Relaxed structures from a DFT study of these cases:
- Cl in place of one Al atom 2.9 Å below the Al-terminated NiAl(100) surface
- Cl in place of one Al atom 5.7 Å below the Al-terminated NiAl(100) surface

They can include metastable forms, forms that only their symmetry keeps from distorting, and reference structures, such as a clean host or a free molecule. Many lattices were held, and may come from another functional. Learned potentials proposed many of the starting structures, and made any amorphous part.

A slab (39 Al, 1 Cl and 32 Ni atoms), relaxed in rev-vdW-DF2 with the first 24 atoms held:
72
Lattice="8.1419 0 0 0 8.1419 0 0 0 25" pbc="T T F"
Al 2.035 0 5.5
Al 6.106 0 5.5
Al 0 2.035 5.5
Al 4.071 2.035 5.5
Al 2.035 4.071 5.5
Al 6.106 4.071 5.5
Al 0 6.106 5.5
Al 4.071 6.106 5.5
Ni 0 0 6.939
Ni 4.071 0 6.939
Ni 2.035 2.035 6.939
Ni 6.106 2.035 6.939
Ni 0 4.071 6.939
Ni 4.071 4.071 6.939
Ni 2.035 6.106 6.939
Ni 6.106 6.106 6.939
Al 2.035 0 8.379
Al 6.106 0 8.379
Al 0 2.035 8.379
Al 4.071 2.035 8.379
Al 2.035 4.071 8.379
Al 6.106 4.071 8.379
Al 0 6.106 8.379
Al 4.071 6.106 8.379
Ni 2.029 2.032 9.834
Ni 6.109 2.034 9.843
Ni 0.004 4.076 9.837
Ni 4.07 4.073 9.842
Ni 2.034 6.107 9.834
Ni 6.112 6.111 9.838
Ni 0.001 8.14 9.833
Ni 4.067 8.136 9.834
Al 6.108 0 11.266
Al 4.064 2.029 11.258
Al 8.14 2.036 11.268
Al 2.035 4.072 11.266
Al 6.113 4.078 11.262
Al 0.009 6.114 11.276
Al 4.072 6.105 11.268
Al 2.028 8.133 11.269
Ni 8.139 0.002 12.724
Ni 2.029 2.025 12.683
Ni 6.097 2.037 12.67
Ni 0.012 4.083 12.691
Ni 4.072 4.062 12.67
Ni 2.04 6.102 12.724
Ni 6.121 6.118 12.691
Ni 4.062 8.135 12.683
Al 6.084 0.006 14.143
Al 4.045 2.011 14.132
Al 0 2.052 14.145
Al 2.041 4.046 14.144
Al 6.122 4.086 14.116
Al 4.091 6.107 14.145
Al 0.015 6.118 14.216
Al 2.034 8.139 14.158
Ni 8.139 0.035 15.619
Ni 6.077 2.069 15.558
Ni 4.105 4.042 15.559
Ni 0.016 4.091 15.615
Ni 2.073 6.102 15.619
Ni 6.13 6.121 15.615
Ni 2.002 1.967 15.714
Ni 4.004 8.108 15.713
Al 4.08 2.043 16.945
Al 6.121 0 16.953
Al 8.076 2.071 16.971
Al 2.037 4.084 16.953
Al 6.142 4.105 16.959
Al 4.11 6.041 16.97
Al 1.937 8.041 17.101
Cl 1.875 7.973 19.267

A slab (39 Al, 1 Cl and 32 Ni atoms), relaxed in rev-vdW-DF2 with the first 24 atoms held:
72
Lattice="8.1419 0 0 0 8.1419 0 0 0 25" pbc="T T F"
Al 2.035 0 5.5
Al 6.106 0 5.5
Al 0 2.035 5.5
Al 4.071 2.035 5.5
Al 2.035 4.071 5.5
Al 6.106 4.071 5.5
Al 0 6.106 5.5
Al 4.071 6.106 5.5
Ni 0 0 6.939
Ni 4.071 0 6.939
Ni 2.035 2.035 6.939
Ni 6.106 2.035 6.939
Ni 0 4.071 6.939
Ni 4.071 4.071 6.939
Ni 2.035 6.106 6.939
Ni 6.106 6.106 6.939
Al 2.035 0 8.379
Al 6.106 0 8.379
Al 0 2.035 8.379
Al 4.071 2.035 8.379
Al 2.035 4.071 8.379
Al 6.106 4.071 8.379
Al 0 6.106 8.379
Al 4.071 6.106 8.379
Ni 2.049 2.036 9.844
Ni 6.094 2.035 9.844
Ni 0 4.084 9.844
Ni 4.071 4.078 9.841
Ni 2.043 6.107 9.841
Ni 6.099 6.106 9.841
Ni 0 8.129 9.844
Ni 4.071 8.135 9.841
Al 0 2.036 11.151
Al 4.071 2.035 11.261
Al 2.048 4.083 11.27
Al 6.095 4.082 11.27
Al 0 6.107 11.261
Al 4.071 6.106 11.286
Al 2.047 8.131 11.27
Al 6.094 8.13 11.27
Ni 2.126 2.036 12.663
Ni 6.017 2.035 12.663
Ni 4.071 4.076 12.717
Ni 0 4.162 12.663
Ni 2.041 6.107 12.716
Ni 6.101 6.106 12.716
Ni -0.001 8.053 12.663
Ni 4.071 8.136 12.716
Cl 0.001 2.037 13.737
Al 4.071 2.036 14.18
Al 2.055 4.092 14.224
Al 6.089 4.089 14.223
Al -0.001 6.107 14.179
Al 4.071 6.107 14.183
Al 2.054 8.124 14.223
Al 6.087 8.122 14.224
Ni 4.073 4.098 15.684
Ni 2.062 6.11 15.684
Ni 6.079 6.105 15.683
Ni 4.069 8.115 15.684
Ni 2.253 2.04 15.818
Ni 5.889 2.031 15.82
Ni 0.004 4.291 15.82
Ni 8.139 7.926 15.817
Al 0 2.037 16.6
Al 2.047 4.083 17.068
Al 6.1 4.078 17.064
Al 4.07 6.107 17.087
Al 2.042 8.136 17.065
Al 6.095 8.13 17.068
Al 4.07 2.036 17.272
Al -0.001 6.109 17.272

A slab (39 Al, 1 Cl and 32 Ni atoms), relaxed in rev-vdW-DF2 with the first 24 atoms held:
72
Lattice="8.1419 0 0 0 8.1419 0 0 0 25" pbc="T T F"
Al 2.035 0 5.5
Al 6.106 0 5.5
Al 0 2.035 5.5
Al 4.071 2.035 5.5
Al 2.035 4.071 5.5
Al 6.106 4.071 5.5
Al 0 6.106 5.5
Al 4.071 6.106 5.5
Ni 0 0 6.939
Ni 4.071 0 6.939
Ni 2.035 2.035 6.939
Ni 6.106 2.035 6.939
Ni 0 4.071 6.939
Ni 4.071 4.071 6.939
Ni 2.035 6.106 6.939
Ni 6.106 6.106 6.939
Al 2.035 0 8.379
Al 6.106 0 8.379
Al 0 2.035 8.379
Al 4.071 2.035 8.379
Al 2.035 4.071 8.379
Al 6.106 4.071 8.379
Al 0 6.106 8.379
Al 4.071 6.106 8.379
Ni 2.049 2.039 9.845
Ni 6.093 2.031 9.844
Ni 0.004 4.085 9.845
Ni 4.075 4.078 9.84
Ni 2.042 6.111 9.841
Ni 6.099 6.102 9.84
Ni 4.067 8.135 9.841
Ni 8.138 8.129 9.844
Al 0 2.036 11.149
Al 4.072 2.035 11.262
Al 2.056 4.091 11.269
Al 6.104 4.074 11.27
Al 4.07 6.106 11.287
Al 8.141 6.107 11.262
Al 2.039 8.139 11.271
Al 6.086 8.121 11.268
Ni 6.017 2.013 12.665
Ni 2.126 2.058 12.665
Ni 4.086 4.076 12.717
Ni 0.022 4.163 12.665
Ni 2.041 6.121 12.718
Ni 6.1 6.09 12.717
Ni 4.056 8.135 12.718
Ni 8.12 8.053 12.664
Cl 0 2.038 13.738
Al 2.023 0.014 14.209
Al 4.073 2.035 14.182
Al 2.087 4.123 14.233
Al 6.119 4.059 14.208
Al -0.001 6.108 14.183
Al 4.071 6.105 14.187
Al 6.056 8.089 14.231
Ni 4.144 4.09 15.683
Ni 6.084 6.034 15.682
Ni 2.053 6.18 15.68
Ni 4 8.12 15.679
Ni 5.885 1.912 15.829
Ni 2.265 2.156 15.83
Ni 0.117 4.299 15.832
Ni 8.02 7.918 15.83
Al 0.005 2.036 16.563
Al 1.968 0.069 17.006
Al 6.173 4.002 17.009
Al 2.123 4.159 17.123
Al 4.069 6.106 17.079
Al 6.019 8.052 17.129
Al 4.074 2.033 17.287
Al 8.141 6.109 17.29

A slab (39 Al, 1 Cl and 32 Ni atoms), relaxed in rev-vdW-DF2 with the first 24 atoms held:
72
Lattice="8.1419 0 0 0 8.1419 0 0 0 25" pbc="T T F"
Al 2.035 0 5.5
Al 6.106 0 5.5
Al 0 2.035 5.5
Al 4.071 2.035 5.5
Al 2.035 4.071 5.5
Al 6.106 4.071 5.5
Al 0 6.106 5.5
Al 4.071 6.106 5.5
Ni 0 0 6.939
Ni 4.071 0 6.939
Ni 2.035 2.035 6.939
Ni 6.106 2.035 6.939
Ni 0 4.071 6.939
Ni 4.071 4.071 6.939
Ni 2.035 6.106 6.939
Ni 6.106 6.106 6.939
Al 2.035 0 8.379
Al 6.106 0 8.379
Al 0 2.035 8.379
Al 4.071 2.035 8.379
Al 2.035 4.071 8.379
Al 6.106 4.071 8.379
Al 0 6.106 8.379
Al 4.071 6.106 8.379
Ni 4.008 0.002 9.801
Ni 2.033 2.036 9.848
Ni 6.102 2.12 9.801
Ni 0.001 4.068 9.849
Ni 6.109 6.044 9.801
Ni 0.084 8.137 9.801
Ni 4.062 4.07 9.859
Ni 2.035 6.097 9.859
Cl 6.273 0.172 11.324
Al 4.043 2.048 11.302
Al 0.051 2.085 11.304
Al 2.043 4.079 11.299
Al 6.103 4.088 11.306
Al 0.012 6.079 11.303
Al 4.084 6.119 11.302
Al 2.052 8.138 11.306
Ni 4.06 4.071 12.744
Ni 2.036 6.095 12.743
Ni 4.008 0.004 12.814
Ni 2.033 2.039 12.756
Ni 6.102 2.119 12.822
Ni 0.003 4.068 12.756
Ni 6.111 6.042 12.814
Ni 0.085 8.137 12.821
Al 2.042 0 14.229
Al 0.012 2.046 14.23
Al 4.06 2.045 14.224
Al 2.038 4.074 14.219
Al 6.106 4.075 14.23
Al 0.01 6.096 14.223
Al 4.068 6.102 14.217
Al 6.095 8.125 14.252
Ni 4.062 0.004 15.716
Ni 2.037 2.044 15.745
Ni 6.107 2.02 15.686
Ni 0.006 4.072 15.743
Ni 4.07 4.077 15.734
Ni 2.042 6.109 15.732
Ni 6.112 6.091 15.719
Ni 8.132 8.141 15.69
Al 2.021 0.003 17.081
Al 4.091 2.03 17.093
Al 8.125 2.02 17.094
Al 6.108 4.049 17.083
Al 2.038 4.076 17.089
Al 4.087 6.122 17.093
Al 8.138 6.122 17.093
Al 6.104 8.136 17.116
